Relaxed surfaces of NaCuHfS3 (Cmcm)

Miller indices refer to the conventional cell with roughly a = 3.7 Å, b = 12.8 Å, c = 9.7 Å. A slab's termination, or an adsorbate's site, needn't be the most stable one. Unless it was free, the lattice is the bulk crystal's, which may come from another functional.

A (010) slab (8 Cu, 8 Hf, 8 Na and 24 S atoms), relaxed in r2SCAN:
48
Lattice="7.3533 0 0 0 9.7162 0 0 0 27.9829" pbc="T T F"
Na 0.001 2.429 7.999
Na 5.487 7.287 7.988
S 7.332 5.36 9.015
S 7.332 9.215 9.015
S 3.691 5.385 9.055
S 3.691 9.19 9.055
S 1.877 2.429 9.835
S 5.481 2.429 9.848
Cu 0.047 7.287 10.244
Cu 3.632 7.287 10.29
Hf 1.847 4.859 10.725
Hf 1.847 9.715 10.725
Hf 5.505 0.021 10.775
Hf 5.505 4.837 10.775
Cu 0.004 2.429 11.221
Cu 3.676 2.429 11.259
S 1.821 7.287 11.69
S 5.534 7.287 11.674
S 0.012 0.525 12.448
S 0.012 4.333 12.448
S 3.661 0.521 12.462
S 3.661 4.337 12.462
Na 3.691 7.287 13.942
Na 7.34 7.287 13.948
Na 1.824 2.429 14.041
Na 5.529 2.429 14.035
S 1.854 5.38 15.521
S 5.503 5.383 15.535
S 1.854 9.195 15.521
S 5.503 9.191 15.535
S 3.694 2.429 16.293
S 7.335 2.429 16.309
Cu 1.839 7.287 16.724
Cu 5.511 7.287 16.762
Hf 0.01 4.879 17.208
Hf 0.01 9.695 17.208
Hf 3.668 0.001 17.258
Hf 3.668 4.857 17.258
Cu 1.883 2.429 17.692
Cu 5.468 2.429 17.739
S 0.034 7.287 18.135
S 3.638 7.287 18.148
S 1.824 0.526 18.928
S 1.824 4.332 18.928
S 5.536 0.502 18.968
S 5.536 4.357 18.968
Na 0.028 2.429 19.995
Na 5.514 7.287 19.984

A (010) slab (4 Cu, 4 Hf, 4 Na and 12 S atoms), relaxed in r2SCAN with the first 10 atoms held:
24
Lattice="3.6767 0 0 0 9.7162 0 0 0 26.4251" pbc="T T F"
Hf 1.838 0 10.749
Hf 1.838 4.858 10.749
Cu 0 2.429 11.168
S 1.838 7.287 11.732
S 0 0.556 12.441
S 0 4.302 12.441
Na 1.838 2.429 13.999
Na 0 7.287 13.984
S 1.838 5.414 15.542
S 1.838 9.16 15.542
Na 0 2.429 7.826
Na 1.838 7.287 7.974
S 0 5.41 8.975
S 0 9.164 8.975
S 1.838 2.429 9.769
Cu 0 7.287 10.341
S 0 2.429 16.245
Cu 1.838 7.287 16.832
Hf 0 4.866 17.317
Hf 0 9.709 17.317
Cu 1.838 2.429 17.655
S 0 7.287 18.205
S 1.838 0.556 18.904
S 1.838 4.302 18.904

A (011) slab (6 Cu, 6 Hf, 6 Na and 18 S atoms), relaxed in r2SCAN:
36
Lattice="3.6767 0 0 0 16.2048 0 0 0 27.1662" pbc="T T F"
Cu 0 3.334 7.663
S 0 1.172 8.217
S 1.838 4.451 8.152
S 1.838 8.824 9.098
Hf 1.838 2.29 9.512
Na 0 5.841 9.732
S 1.838 12.109 9.755
Hf 0 10.395 9.894
Na 0 14.341 10.129
S 1.838 0.024 11.074
S 0 3.278 11.108
Cu 1.838 8.615 11.365
Cu 0 1.137 11.874
S 1.838 6.493 12.104
S 0 9.774 12.27
S 0 13.859 13.014
Na 1.838 3.291 13.317
Hf 0 7.466 13.583
Hf 1.838 15.569 13.583
Na 1.838 11.641 13.85
S 0 1.074 14.152
S 0 5.158 14.896
S 1.838 8.44 15.063
Cu 0 13.796 15.292
Cu 1.838 6.317 15.801
S 0 11.654 16.058
S 1.838 14.908 16.092
Na 0 0.591 17.037
Hf 0 4.538 17.273
S 1.838 2.823 17.412
Na 0 9.091 17.435
Hf 1.838 12.643 17.654
S 1.838 6.108 18.068
S 0 13.76 18.949
S 1.838 10.481 19.014
Cu 0 11.598 19.504
